Relaxed point defects in ZnGa4As4S (R3m)

Each is one defect in a periodic cell, named by the atoms that it adds and removes. Nearby atoms may have rearranged, and its site needn't be the most stable one. Unless it was free, the lattice is the bulk crystal's, which may come from another functional.

Zn in place of one As atom (As27Ga28S7Zn8, charge +1), relaxed in r2SCAN:
70
Lattice="-7.9538 -6.8882 0 1.9885 -10.3323 0 0 -2.2961 16.2037" pbc="T T T"
Zn 1.924 -10.262 0.033
Zn -0.003 -6.866 -0.001
Zn -2.099 -3.428 0.042
Zn -6.182 -10.22 0.141
S -4.085 -11.407 0.714
S -5.991 -14.879 0.828
S -0.046 -11.459 0.809
S -6.019 -7.981 0.815
S -1.985 -8.003 0.807
S -4.045 -4.607 0.818
S -0.095 -4.576 0.827
Ga -4.023 -11.451 3.083
Ga -0.027 -11.463 3.134
Ga -2.01 -8.02 3.138
Ga -4.014 -4.588 3.139
Ga -5.998 -14.898 3.151
Ga -5.995 -8.025 3.153
Ga -0.038 -4.578 3.162
As -4.003 -16.068 3.929
As -5.981 -12.609 3.931
As -2.012 -12.618 3.895
As -3.992 -9.181 3.924
As -0.014 -9.173 3.938
As -2.013 -5.735 3.941
As -0.02 -2.29 3.94
Ga -3.976 -16.081 6.387
Ga -5.973 -12.617 6.403
Ga -1.98 -12.623 6.378
Ga -3.987 -9.191 6.407
Ga 0.003 -9.165 6.406
Ga -1.995 -5.735 6.41
Ga -0.005 -2.305 6.407
As -5.953 -17.229 7.199
As -3.959 -13.783 7.164
As -5.966 -10.341 7.247
As -1.971 -10.335 7.193
As -3.971 -6.898 7.217
As 0.006 -6.877 7.241
As -1.973 -3.452 7.25
Ga -3.927 -13.791 9.604
Ga -1.946 -10.329 9.646
Ga -5.926 -17.246 9.652
Ga -5.962 -10.36 9.722
Ga -3.962 -6.904 9.682
Ga 0.012 -6.877 9.718
Ga -1.942 -3.463 9.744
As -5.909 -14.936 10.435
As -3.921 -11.512 10.432
As -1.958 -14.942 10.502
As 0.044 -11.472 10.493
As -5.935 -8.058 10.508
As -1.967 -8.059 10.504
As 0.059 -4.631 10.67
Ga -5.767 -14.991 12.85
Ga -3.838 -11.677 12.853
Ga 0.092 -11.364 12.935
Ga -1.948 -14.914 12.956
Ga -5.919 -8.119 12.96
Ga -2.004 -8.11 12.96
Ga -0.102 -4.591 13.242
Zn -5.965 -12.616 13.697
As -3.892 -16.123 13.796
As -1.851 -12.604 13.789
As -3.993 -9.364 13.782
As 0.095 -9.044 13.79
As -2.082 -5.832 13.848
As 0.002 -2.235 13.838
Zn -4.026 -16.048 16.199
Zn -2.019 -12.576 16.194
Zn -3.984 -9.188 16.191

Zn in place of one As atom (As27Ga28S7Zn8, charge +3), loosely relaxed in r2SCAN:
70
Lattice="-7.9538 -6.8882 0 1.9885 -10.3323 0 0 -2.2961 16.2037" pbc="T T T"
Zn -4.003 -13.808 0.042
Zn -1.988 -10.281 0.038
Zn -3.94 -6.879 0.046
Zn -2.021 -3.411 0.05
Zn 1.949 -10.343 0.053
Zn 0.032 -6.905 0.054
Zn -5.969 -10.332 0.575
S -5.964 -14.946 0.821
S -3.978 -11.483 0.804
S -0.024 -11.472 0.812
S -5.961 -8.037 0.809
S -1.971 -8.014 0.818
S -3.982 -4.592 0.81
S -0.007 -4.589 0.814
Ga -0.009 -11.474 3.148
Ga -3.985 -4.591 3.141
Ga -5.979 -14.929 3.156
Ga -3.974 -11.485 3.175
Ga -5.971 -8.023 3.174
Ga -1.995 -8.033 3.153
Ga -0.016 -4.595 3.177
As -5.963 -12.638 3.932
As -1.975 -12.64 3.933
As -3.972 -9.19 3.932
As -0.003 -9.191 3.932
As -5.964 -5.735 3.93
As -1.995 -5.746 3.932
As 0 -2.296 3.928
Ga -3.972 -16.075 6.387
Ga -5.971 -12.632 6.395
Ga -1.986 -12.635 6.396
Ga -3.981 -9.181 6.396
Ga -0.01 -9.185 6.389
Ga -1.995 -5.742 6.394
Ga -0.002 -2.293 6.389
As -5.961 -17.221 7.184
As -3.969 -13.785 7.188
As -5.961 -10.339 7.192
As -1.985 -10.346 7.199
As -3.97 -6.893 7.203
As 0.002 -6.896 7.195
As -1.971 -3.453 7.207
Ga -5.964 -17.272 9.619
Ga -3.938 -13.803 9.623
Ga -5.96 -10.291 9.632
Ga -1.939 -10.312 9.639
Ga -3.972 -6.885 9.644
Ga -0.035 -6.922 9.634
Ga -2.034 -3.414 9.655
As -5.953 -14.933 10.445
As -3.971 -11.493 10.445
As -1.969 -14.943 10.506
As 0.02 -11.478 10.516
As -5.951 -8.023 10.484
As -2 -8.049 10.498
As 0.027 -4.611 10.468
Zn -5.975 -12.616 12.298
Ga -5.967 -15.169 12.879
Ga -1.994 -14.909 12.948
Ga -3.751 -11.346 12.874
Ga -2.011 -8.065 12.933
Ga -5.967 -8.027 12.916
Ga -0.271 -4.456 12.899
Ga 0.037 -11.45 12.966
As -3.963 -16.061 13.825
As -1.963 -12.619 13.819
As -4.015 -9.17 13.83
As -0.015 -9.145 13.837
As -2.026 -5.803 13.835
As 0.04 -2.262 13.838

Zn in place of one As atom (As27Ga28S7Zn8, charge -1), relaxed in r2SCAN:
70
Lattice="-7.9538 -6.8882 0 1.9885 -10.3323 0 0 -2.2961 16.2037" pbc="T T T"
Zn -3.988 -6.898 0.001
S -5.966 -14.948 0.636
S -3.967 -11.516 0.786
S 0.006 -11.481 0.801
S -5.967 -8.07 0.793
S -2.005 -8.061 0.804
S -4 -4.597 0.804
S -0.062 -4.61 0.753
Ga -5.881 -14.69 2.91
Ga -3.967 -11.759 3.135
Ga 0.093 -11.4 3.134
Ga -5.979 -8.079 3.132
Ga -2.043 -8.111 3.149
Ga -0.035 -4.783 3.109
Ga -4.016 -4.605 3.147
As -4.05 -16.054 3.885
As -1.875 -12.623 3.935
As -4.036 -9.351 3.909
As 0.092 -9.046 3.887
As -2.091 -5.798 3.917
As 0.001 -2.374 3.898
Zn -6.052 -12.563 4.049
Ga -3.997 -16.018 6.364
Ga -1.975 -12.614 6.403
Ga -5.93 -12.521 6.368
Ga -3.999 -9.189 6.38
Ga 0.026 -9.11 6.369
Ga -1.987 -5.74 6.38
Ga 0.014 -2.292 6.369
As -5.958 -17.21 7.19
As -3.967 -13.742 7.234
As -1.958 -10.3 7.183
As -3.988 -6.878 7.179
As 0.036 -6.837 7.224
As -1.965 -3.443 7.207
As -5.958 -10.286 7.297
Ga -3.985 -6.877 9.649
Ga -5.965 -17.203 9.659
Ga -3.956 -13.765 9.676
Ga -5.965 -10.297 9.724
Ga -1.985 -10.311 9.656
Ga -0.01 -6.875 9.668
Ga -1.97 -3.436 9.665
As -5.954 -14.911 10.486
As -1.96 -14.92 10.485
As -3.958 -11.471 10.502
As 0.011 -11.475 10.477
As -5.958 -8.009 10.513
As -1.991 -8.026 10.493
As 0.015 -4.594 10.513
Ga -5.974 -14.919 12.949
Ga -1.978 -14.917 12.936
Ga -0.003 -11.478 12.942
Ga -3.974 -11.477 12.968
Ga -5.967 -8.023 12.966
Ga -2.015 -8.029 12.954
Ga -0.007 -4.596 12.967
As -3.958 -16.062 13.741
As -0.011 -9.187 13.746
As -5.957 -12.635 13.786
As -1.974 -12.634 13.779
As -3.98 -9.189 13.795
As -1.991 -5.742 13.782
As 0.008 -2.303 13.762
Zn -3.962 -16.061 16.133
Zn -5.986 -12.682 16.202
Zn -1.995 -12.644 16.193
Zn -0.045 -9.177 16.153
Zn -2.019 -5.754 16.193
Zn 0.004 -2.354 16.164

Zn in place of one As atom (As27Ga28S7Zn8, charge -3), relaxed in r2SCAN:
70
Lattice="-7.9538 -6.8882 0 1.9885 -10.3323 0 0 -2.2961 16.2037" pbc="T T T"
Zn -4.006 -13.761 0.045
Zn -5.957 -10.359 0.022
Zn -1.973 -10.316 0.021
Zn -7.948 -6.908 0.021
Zn 0.026 -6.877 0.026
Zn -2.004 -3.446 0.027
Zn -3.977 -6.897 0.062
S -0.033 -4.571 0.748
S -5.968 -14.981 0.754
S -3.925 -11.452 0.753
S 0.002 -11.487 0.828
S -5.955 -8.065 0.833
S -1.965 -8.018 0.835
S -3.995 -4.595 0.835
Ga -6.009 -14.779 3.165
Ga -4.109 -11.529 3.166
Ga -0.017 -11.488 3.197
Ga -5.929 -8.07 3.213
Ga -1.974 -7.959 3.209
Ga -4.04 -4.61 3.209
Ga 0.149 -4.643 3.156
Zn -5.948 -12.638 3.935
As -1.998 -12.632 3.909
As -3.902 -9.196 3.92
As -0.004 -9.202 3.91
As -6.027 -5.782 3.907
As -1.977 -5.655 3.911
As -0.001 -2.298 3.912
Ga -5.97 -12.624 6.241
Ga -3.984 -16.046 6.363
Ga -2.012 -12.646 6.364
Ga -3.993 -9.188 6.376
Ga -0.016 -9.16 6.364
Ga -1.977 -5.742 6.368
Ga 0.02 -2.299 6.366
As -5.964 -17.219 7.205
As -3.988 -13.77 7.243
As -5.955 -10.351 7.239
As -1.982 -10.345 7.21
As -3.974 -6.886 7.208
As 0.018 -6.88 7.237
As -1.979 -3.441 7.211
Ga -5.964 -17.203 9.659
Ga -3.961 -13.784 9.67
Ga -5.962 -10.303 9.667
Ga -1.994 -10.331 9.664
Ga -3.978 -6.877 9.666
Ga -0.03 -6.896 9.665
Ga -1.978 -3.439 9.663
As -5.962 -14.916 10.511
As -1.964 -14.922 10.523
As -3.969 -11.484 10.511
As 0.016 -11.477 10.498
As -5.958 -8.021 10.524
As -1.999 -8.047 10.529
As 0.017 -4.598 10.506
Ga -5.966 -14.922 12.975
Ga -1.99 -14.916 12.98
Ga -3.976 -11.474 12.975
Ga 0.009 -11.471 12.962
Ga -5.968 -8.024 12.987
Ga -2.01 -8.04 12.989
Ga -0.008 -4.594 12.965
As -3.965 -16.069 13.819
As -5.957 -12.628 13.797
As -1.965 -12.617 13.796
As -3.981 -9.192 13.837
As 0.004 -9.185 13.799
As -1.991 -5.744 13.805
As 0.011 -2.31 13.798

Zn in place of one As atom (As27Ga28S7Zn8, charge +2, atomic moments summing to 0.6 μB), relaxed in r2SCAN:
70
Lattice="-7.9538 -6.8882 0 1.9885 -10.3323 0 0 -2.2961 16.2037" pbc="T T T"
Zn 1.948 -10.331 0.001
Zn -3.938 -6.881 0.002
Zn 0.028 -6.906 0.017
Zn -2.037 -3.416 0.004
Zn -5.974 -10.33 0.486
S -5.969 -14.939 0.808
S -3.975 -11.481 0.765
S -0.013 -11.477 0.798
S -5.964 -8.036 0.788
S -1.969 -8.02 0.802
S -3.989 -4.599 0.793
S -0.012 -4.587 0.792
Ga -5.984 -14.921 3.141
Ga -3.987 -11.475 3.138
Ga -0.01 -11.47 3.131
Ga -1.999 -8.031 3.135
Ga -3.991 -4.585 3.121
Ga -5.974 -8.022 3.153
Ga -0.022 -4.583 3.155
As -5.971 -12.627 3.916
As -1.987 -12.63 3.907
As -3.978 -9.186 3.921
As -0.006 -9.186 3.926
As -5.968 -5.731 3.916
As -2.001 -5.741 3.917
As -0.002 -2.289 3.923
Ga -3.983 -16.065 6.38
Ga -5.98 -12.619 6.387
Ga -2.003 -12.619 6.375
Ga -3.988 -9.175 6.394
Ga -0.014 -9.17 6.389
Ga -2 -5.725 6.386
Ga -0.01 -2.291 6.39
As -5.966 -17.215 7.183
As -3.978 -13.775 7.183
As -5.967 -10.332 7.201
As -1.989 -10.335 7.192
As -3.978 -6.881 7.194
As -0.004 -6.88 7.199
As -1.993 -3.436 7.198
Ga -5.965 -17.23 9.631
Ga -3.962 -13.777 9.63
Ga -1.981 -10.317 9.645
Ga -3.98 -6.878 9.649
Ga -5.978 -10.323 9.658
Ga -0.028 -6.877 9.654
Ga -2.006 -3.427 9.656
As -5.962 -14.91 10.445
As -1.982 -14.924 10.474
As -3.975 -11.489 10.457
As 0.011 -11.466 10.473
As -5.959 -8.031 10.466
As -1.996 -8.041 10.478
As -0.002 -4.592 10.486
Ga -5.915 -15.158 12.85
Ga -1.98 -14.915 12.917
Ga -3.777 -11.471 12.878
Ga 0.08 -11.444 12.914
Ga -5.941 -8.083 12.904
Ga -2.007 -8.068 12.918
Ga -0.161 -4.563 12.939
Zn -5.977 -12.609 13.399
As -3.936 -16.098 13.791
As -1.896 -12.62 13.788
As -3.991 -9.236 13.796
As 0.011 -9.13 13.804
As -2.055 -5.8 13.805
As 0.036 -2.28 13.798
Zn -4.006 -16.115 16.202
Zn -1.965 -12.582 16.196

Zn in place of one As atom (As27Ga28S7Zn8, charge -2, atomic moments summing to 0.6 μB), relaxed in r2SCAN:
70
Lattice="-7.9538 -6.8882 0 1.9885 -10.3323 0 0 -2.2961 16.2037" pbc="T T T"
Zn -5.97 -10.36 0.013
Zn -1.976 -10.317 0.007
Zn -7.947 -6.91 0.001
Zn -3.981 -6.893 0.049
Zn -2.008 -3.438 0.019
S -5.963 -14.954 0.725
S -0.045 -4.577 0.747
S -3.938 -11.475 0.754
S 0.006 -11.47 0.824
S -5.963 -8.06 0.823
S -1.979 -8.03 0.827
S -3.992 -4.59 0.829
Ga -5.915 -14.757 3.068
Ga -4.036 -11.649 3.12
Ga 0.073 -4.705 3.128
Ga 0.045 -11.426 3.176
Ga -5.959 -8.077 3.18
Ga -2.019 -8.032 3.184
Ga -4.01 -4.591 3.187
As -1.936 -12.61 3.928
As -3.976 -9.278 3.92
As 0.041 -9.11 3.914
As -6.003 -5.758 3.918
As -2.022 -5.726 3.923
As -0.005 -2.333 3.916
Zn -5.991 -12.597 4.002
Ga -5.964 -12.604 6.315
Ga -3.99 -16.033 6.386
Ga -2.004 -12.632 6.394
Ga -4.004 -9.2 6.389
Ga 0 -9.134 6.385
Ga -1.981 -5.746 6.387
Ga 0.017 -2.301 6.379
As -5.964 -17.219 7.207
As -1.973 -10.326 7.207
As -3.982 -6.891 7.202
As -1.978 -3.444 7.214
As -3.982 -13.76 7.262
As -5.962 -10.339 7.276
As 0.019 -6.865 7.261
Ga -5.968 -17.205 9.668
Ga -3.957 -13.782 9.692
Ga -5.965 -10.305 9.705
Ga -1.992 -10.325 9.67
Ga -3.982 -6.881 9.667
Ga -0.025 -6.888 9.693
Ga -1.978 -3.439 9.67
As -5.96 -14.917 10.514
As -1.96 -14.927 10.52
As -3.965 -11.482 10.517
As 0.012 -11.478 10.498
As -5.959 -8.018 10.526
As -2 -8.042 10.527
As 0.011 -4.594 10.521
Ga -5.969 -14.921 12.975
Ga -1.985 -14.916 12.973
Ga -3.976 -11.47 12.979
Ga 0.002 -11.474 12.962
Ga -5.967 -8.025 12.983
Ga -2.014 -8.033 12.987
Ga -0.01 -4.593 12.977
As -3.962 -16.068 13.792
As -5.957 -12.628 13.797
As -1.97 -12.622 13.793
As -3.981 -9.188 13.833
As -0.003 -9.185 13.784
As -1.993 -5.74 13.807
As 0.009 -2.304 13.791
Zn -3.982 -16.061 16.201
Zn 0.001 -9.163 16.201

Zn in place of one Ga atom (As28Ga27S7Zn8, charge -1), relaxed in r2SCAN:
70
Lattice="-7.9538 -6.8882 0 1.9885 -10.3323 0 0 -2.2961 16.2037" pbc="T T T"
Zn -5.963 -17.188 0.005
Zn -4.001 -13.79 0.009
Zn -5.964 -10.332 0.017
Zn -1.987 -10.33 0.019
Zn -3.972 -6.892 0.014
Zn 0.024 -6.899 0.014
Zn -1.987 -3.441 0.021
S -5.959 -14.928 0.772
S -3.972 -11.483 0.823
S 0.003 -11.479 0.823
S -5.963 -8.037 0.821
S -1.98 -8.036 0.826
S -3.972 -4.597 0.819
S 0.005 -4.596 0.823
Zn -5.973 -14.923 3.095
Ga -4.007 -11.482 3.162
Ga -0.035 -11.46 3.162
Ga -5.964 -8.011 3.161
Ga -1.979 -8.048 3.167
Ga -3.989 -4.624 3.157
Ga 0.031 -4.581 3.164
As -3.992 -16.065 3.926
As -5.958 -12.653 3.927
As -1.998 -12.652 3.934
As -3.975 -9.188 3.941
As 0.018 -9.182 3.923
As -1.964 -5.74 3.935
As -0.004 -2.283 3.932
Ga -3.976 -16.076 6.366
Ga -5.971 -12.615 6.365
Ga -2.005 -12.628 6.398
Ga -3.98 -9.181 6.405
Ga -0.014 -9.185 6.362
Ga -1.985 -5.741 6.399
Ga -0.004 -2.287 6.396
As -5.964 -17.217 7.216
As -3.982 -13.787 7.216
As -5.962 -10.335 7.225
As -1.981 -10.338 7.226
As -3.971 -6.887 7.226
As 0.015 -6.896 7.215
As -1.986 -3.445 7.22
Ga -5.971 -17.217 9.678
Ga -3.984 -13.774 9.677
Ga -5.967 -10.328 9.687
Ga -1.994 -10.332 9.686
Ga -3.978 -6.885 9.686
Ga -0.003 -6.887 9.675
Ga -1.991 -3.44 9.683
As -5.96 -14.927 10.509
As -1.983 -14.924 10.505
As -3.971 -11.486 10.514
As 0.007 -11.483 10.509
As -5.96 -8.037 10.51
As -1.982 -8.04 10.509
As 0.008 -4.598 10.507
Ga -5.967 -14.924 12.979
Ga -1.99 -14.917 12.974
Ga -3.98 -11.477 12.983
Ga -0.002 -11.474 12.979
Ga -5.975 -8.031 12.978
Ga -1.993 -8.029 12.977
Ga -0.005 -4.595 12.976
As -3.961 -16.071 13.796
As -5.959 -12.633 13.804
As -1.98 -12.629 13.804
As -3.973 -9.184 13.801
As 0.002 -9.181 13.798
As -1.984 -5.742 13.807
As 0.005 -2.307 13.792

Ga in place of one S atom (As28Ga29S6Zn7, charge +1), loosely relaxed in r2SCAN:
70
Lattice="-7.9538 -6.8882 0 1.9885 -10.3323 0 0 -2.2961 16.2037" pbc="T T T"
Zn -5.902 -10.438 0.013
Zn -1.944 -10.299 0.017
Zn -3.957 -6.922 0.007
Zn -1.895 -3.444 0.024
Ga -5.57 -15.176 0.235
Zn 0.028 -6.906 0.331
S -3.909 -11.511 0.839
S 0.033 -11.482 0.832
S -5.892 -8.16 0.826
S -3.838 -4.606 0.822
S -2.015 -8.056 0.878
S 0.037 -4.567 0.871
Ga -6.356 -14.686 2.741
Ga -4.047 -11.448 3.186
Ga -0.06 -11.42 3.175
Ga -6.045 -7.956 3.162
Ga -2.096 -8.015 3.214
Ga -4.064 -4.552 3.163
Ga -0.067 -4.5 3.206
As -4.185 -15.938 3.75
As -0.078 -9.129 3.945
As -6.046 -12.58 3.953
As -2.035 -12.587 3.956
As -4.075 -9.149 3.974
As -2.056 -5.7 3.959
As -0.061 -2.223 3.975
Ga -4.08 -16.008 6.305
Ga -6.02 -12.608 6.42
Ga -2.03 -12.593 6.425
Ga -4.025 -9.156 6.433
Ga -0.042 -9.146 6.415
Ga -2.042 -5.708 6.423
Ga -0.05 -2.26 6.433
As -6 -17.191 7.226
As -4.013 -13.755 7.222
As -6.003 -10.314 7.232
As -2.015 -10.305 7.24
As -0.043 -6.868 7.245
As -4.044 -6.849 7.19
As -2.022 -3.418 7.249
Ga -5.96 -17.214 9.691
Ga -3.989 -13.785 9.694
Ga -5.966 -10.337 9.687
Ga -1.991 -10.333 9.707
Ga -3.98 -6.887 9.686
Ga -0.007 -6.907 9.704
Ga -1.983 -3.429 9.711
As -5.961 -14.939 10.541
As -1.974 -14.93 10.502
As -3.971 -11.495 10.512
As 0.017 -11.472 10.537
As -5.951 -8.047 10.504
As 0.014 -4.61 10.5
As -1.97 -8.056 10.561
Ga 0.045 -4.687 12.938
Ga -5.948 -14.948 13.004
Ga -1.898 -14.925 12.952
Ga -3.951 -11.519 12.968
Ga 0.016 -11.491 13.004
Ga -5.906 -8.079 12.956
Ga -1.943 -8.081 13.059
As -3.911 -16.097 13.742
As 0.04 -2.365 13.725
As -5.917 -12.67 13.816
As -1.953 -12.656 13.815
As -3.936 -9.238 13.815
As -1.931 -5.774 13.823
As 0.107 -9.253 13.995
Zn -3.509 -15.909 16.08
Zn 0.092 -2.788 16.065

Ga in place of one S atom (As28Ga29S6Zn7, charge +3), relaxed in r2SCAN:
70
Lattice="-7.9538 -6.8882 0 1.9885 -10.3323 0 0 -2.2961 16.2037" pbc="T T T"
Zn -5.91 -10.38 0.007
Zn -1.96 -10.286 0.012
Zn -4.021 -6.894 0.002
Zn -1.971 -3.448 0.034
S -0.023 -11.506 0.847
S -5.939 -8.104 0.848
S -2.041 -8.026 0.849
S -3.919 -4.609 0.842
S 0.017 -4.557 0.847
S -3.919 -11.441 0.852
Ga -3.945 -11.477 3.192
Ga 0.011 -11.508 3.187
Ga -5.983 -8.075 3.187
Ga -2.022 -8.002 3.187
Ga -3.974 -4.562 3.185
Ga -0.035 -4.594 3.187
Ga -5.972 -14.924 3.539
As -0.042 -9.212 3.949
As -5.958 -12.588 3.961
As -1.975 -12.63 3.989
As -3.97 -9.193 3.969
As -5.927 -5.776 3.951
As -1.997 -5.734 3.984
As 0.003 -2.314 3.987
Ga -3.978 -9.184 6.441
Ga -3.977 -16.077 6.463
Ga -5.971 -12.618 6.469
Ga -1.991 -12.629 6.461
Ga -0.01 -9.187 6.455
Ga -1.996 -5.733 6.46
Ga -0.009 -2.301 6.461
As -5.963 -17.228 7.243
As -3.974 -13.783 7.243
As -1.988 -10.339 7.249
As 0.002 -6.892 7.242
As -5.957 -10.325 7.252
As -3.966 -6.9 7.253
As -1.988 -3.449 7.262
Ga -5.973 -17.218 9.705
Ga -3.988 -13.77 9.705
Ga -5.964 -10.333 9.71
Ga -1.992 -10.335 9.708
Ga -3.981 -6.886 9.714
Ga 0 -6.882 9.704
Ga -2.001 -3.444 9.718
As -5.961 -14.928 10.509
As -1.994 -14.93 10.522
As -3.971 -11.485 10.513
As 0.007 -11.485 10.514
As -5.963 -8.039 10.504
As -1.976 -8.041 10.509
As 0.003 -4.589 10.517
Ga -5.975 -14.853 12.944
Ga -0.062 -11.506 12.949
Ga -5.912 -8.066 12.937
Ga -2.059 -7.99 12.944
Ga -1.94 -14.888 12.955
Ga -3.979 -11.475 12.951
Ga -0.005 -4.655 12.95
As -3.99 -16.086 13.784
As -5.948 -12.608 13.821
As -2.009 -12.629 13.825
As -3.961 -9.203 13.816
As 0.01 -9.186 13.771
As -1.984 -5.739 13.834
As 0.007 -2.279 13.784
Ga -5.968 -17.213 15.527
Zn -3.485 -15.798 16.105
Zn -0.448 -8.921 16.113
Zn 0.011 -2.863 16.103

Ga in place of one S atom (As28Ga29S6Zn7, charge -1, atomic moments summing to 1.1 μB), loosely relaxed in r2SCAN:
70
Lattice="-7.9538 -6.8882 0 1.9885 -10.3323 0 0 -2.2961 16.2037" pbc="T T T"
Zn -3.999 -6.868 0.004
Zn -0.027 -0.058 0.085
Ga -5.908 -14.819 0.565
S -0.046 -11.502 0.823
S -3.91 -11.393 0.791
S -5.946 -8.072 0.814
S -1.999 -7.986 0.811
S -3.96 -4.578 0.787
S -0.015 -4.511 0.791
Ga -6.04 -15.119 2.947
Ga -4.018 -11.529 3.117
Ga -5.965 -8.06 3.141
Ga -2.004 -8.075 3.14
Ga -4.013 -4.638 3.109
Ga 0.009 -4.622 3.12
Ga -0.054 -11.517 3.153
As -5.979 -12.744 3.864
As -2.019 -12.689 3.93
As -3.986 -9.24 3.937
As -5.982 -5.78 3.94
As -1.994 -5.769 3.911
As -0.007 -2.322 3.914
As -0.044 -9.249 3.986
Ga -5.975 -12.645 6.323
Ga -3.983 -16.091 6.382
Ga -2.008 -12.654 6.39
Ga -3.986 -9.205 6.398
Ga -0.033 -9.214 6.419
Ga -1.994 -5.755 6.376
Ga -0.001 -2.301 6.37
As -5.964 -17.241 7.214
As -3.989 -13.797 7.202
As -5.968 -10.358 7.201
As -2.001 -10.37 7.24
As -3.974 -6.908 7.207
As 0.006 -6.904 7.199
As -1.976 -3.456 7.191
Ga -1.971 -3.429 9.649
Ga -5.964 -17.216 9.675
Ga -3.983 -13.77 9.663
Ga -5.964 -10.329 9.669
Ga -1.995 -10.34 9.697
Ga -3.982 -6.879 9.665
Ga -0.001 -6.882 9.662
As -1.96 -14.907 10.448
As -5.958 -14.921 10.492
As -3.973 -11.487 10.508
As 0.018 -11.482 10.506
As -5.955 -8.037 10.5
As -1.988 -8.033 10.476
As 0.013 -4.592 10.492
Ga -1.945 -14.871 12.901
Ga -2.003 -7.998 12.936
Ga -5.942 -14.905 12.962
Ga -3.972 -11.456 12.975
Ga 0.019 -11.455 12.979
Ga -5.958 -7.999 12.978
Ga 0.017 -4.568 12.967
As -3.894 -16.014 13.708
As -0.005 -9.144 13.739
As -5.943 -12.619 13.79
As -1.962 -12.6 13.78
As -3.964 -9.165 13.791
As -1.969 -5.714 13.772
As 0.025 -2.282 13.818
Zn -3.92 -15.929 16.123
Zn -5.931 -12.632 16.2
Zn -1.956 -12.552 16.197
Zn -0.075 -9.056 16.158
Zn -2.014 -5.719 16.192

Ga in place of one S atom (As28Ga29S6Zn7, charge -3), loosely relaxed in r2SCAN:
70
Lattice="-7.9538 -6.8882 0 1.9885 -10.3323 0 0 -2.2961 16.2037" pbc="T T T"
Zn -5.921 -10.384 0.014
Zn -1.956 -10.264 0.012
Zn -4.024 -6.901 0.017
Zn -3.98 -13.764 0.102
Zn 1.966 -10.346 0.095
Zn 0.026 -6.886 0.062
Ga -5.953 -14.945 0.507
S -0.065 -11.552 0.795
S -3.891 -11.413 0.808
S -5.94 -8.139 0.796
S -2.055 -7.993 0.806
S -3.89 -4.626 0.803
S -0.005 -4.519 0.795
Ga -5.966 -14.914 2.824
Ga -4.004 -11.474 3.123
Ga -0.039 -11.448 3.109
Ga -5.961 -8.006 3.11
Ga -1.974 -8.048 3.122
Ga -3.982 -4.626 3.114
Ga 0.04 -4.573 3.109
As -3.991 -16.057 3.926
As -5.955 -12.655 3.927
As -1.996 -12.649 3.909
As -3.973 -9.181 3.933
As 0.029 -9.171 3.925
As -1.953 -5.738 3.911
As -0.003 -2.271 3.902
Ga -3.968 -16.082 6.351
Ga -5.973 -12.591 6.352
Ga -2.013 -12.641 6.362
Ga -3.982 -9.182 6.384
Ga -0.045 -9.207 6.351
Ga -1.979 -5.742 6.366
Ga 0.001 -2.27 6.355
As -5.968 -17.213 7.206
As -3.99 -13.786 7.203
As -2.004 -10.362 7.229
As -5.966 -10.314 7.227
As -3.966 -6.889 7.211
As 0.017 -6.906 7.187
As -1.975 -3.437 7.176
Ga -0.004 -6.907 9.639
Ga -1.976 -3.426 9.636
Ga -5.977 -17.218 9.668
Ga -3.988 -13.775 9.664
Ga -5.973 -10.311 9.686
Ga -2.005 -10.349 9.686
Ga -4.001 -6.878 9.661
As -5.961 -14.931 10.508
As -1.961 -14.906 10.45
As -3.985 -11.49 10.516
As 0.007 -11.485 10.512
As -5.97 -8.028 10.529
As -2.007 -8.037 10.453
As 0.005 -4.619 10.452
Ga -1.988 -14.909 12.919
Ga -2.015 -8.033 12.917
Ga -0.009 -4.598 12.919
Ga -5.964 -14.957 13.001
Ga -3.989 -11.485 12.995
Ga 0.022 -11.461 13.006
Ga -6.001 -8.016 13.026
As -3.913 -16.041 13.802
As -5.968 -12.65 13.787
As -1.971 -12.624 13.785
As -3.985 -9.185 13.79
As -0.053 -9.151 13.776
As -1.987 -5.746 13.758
As 0.002 -2.364 13.797
Zn -1.987 -5.755 16.194

Ga in place of one S atom (As28Ga29S6Zn7, charge +2, atomic moments summing to 0.6 μB), loosely relaxed in r2SCAN:
70
Lattice="-7.9538 -6.8882 0 1.9885 -10.3323 0 0 -2.2961 16.2037" pbc="T T T"
Zn -5.915 -10.383 0.024
Zn -1.964 -10.286 0.032
Zn -4.033 -6.894 0.025
Zn -1.972 -3.443 0.049
S -0.031 -11.51 0.867
S -3.922 -11.441 0.865
S -5.941 -8.111 0.868
S -2.057 -8.03 0.869
S -3.917 -4.607 0.859
S 0.008 -4.544 0.865
Ga -5.995 -14.913 2.853
Ga -3.993 -11.477 3.225
Ga -0.01 -11.476 3.226
Ga -5.973 -8.033 3.228
Ga -2.007 -8.041 3.226
Ga -3.984 -4.588 3.22
Ga -0.006 -4.585 3.225
As -4.013 -16.053 3.901
As -5.968 -12.667 3.919
As 0.024 -9.17 3.915
As -1.988 -12.628 3.987
As -3.982 -9.192 3.997
As -1.99 -5.745 3.987
As -0.001 -2.298 3.993
Ga -4.01 -16.054 6.399
Ga -5.97 -12.649 6.411
Ga 0.019 -9.166 6.406
Ga -1.994 -12.622 6.451
Ga -3.98 -9.181 6.459
Ga -1.999 -5.733 6.454
Ga -0.007 -2.299 6.456
As -5.961 -17.225 7.243
As -3.973 -13.78 7.242
As -5.96 -10.35 7.231
As -1.965 -10.325 7.227
As -3.991 -6.882 7.233
As 0.003 -6.888 7.247
As -1.989 -3.445 7.266
Ga -5.968 -17.218 9.701
Ga -3.988 -13.771 9.7
Ga -5.961 -10.339 9.689
Ga -1.984 -10.329 9.687
Ga -3.984 -6.884 9.699
Ga 0.001 -6.885 9.707
Ga -1.997 -3.441 9.72
As -5.959 -14.931 10.526
As -1.993 -14.932 10.527
As -3.963 -11.482 10.509
As 0.009 -11.48 10.527
As -5.96 -8.045 10.512
As -1.975 -8.043 10.52
As 0.01 -4.589 10.525
Ga -5.964 -14.872 12.968
Ga -1.936 -14.896 12.97
Ga -3.972 -11.477 12.955
Ga -0.05 -11.505 12.97
Ga -5.918 -8.066 12.956
Ga -2.045 -8.002 12.973
Ga 0.01 -4.65 12.966
As -3.975 -16.089 13.805
As -5.937 -12.617 13.832
As -2.001 -12.631 13.838
As -3.962 -9.207 13.833
As 0.026 -9.197 13.822
As -1.971 -5.739 13.844
As 0.009 -2.285 13.814
Ga -5.947 -17.23 15.705
Zn -3.505 -15.812 16.143
Zn 0.006 -2.858 16.146
Zn -0.446 -8.928 16.172
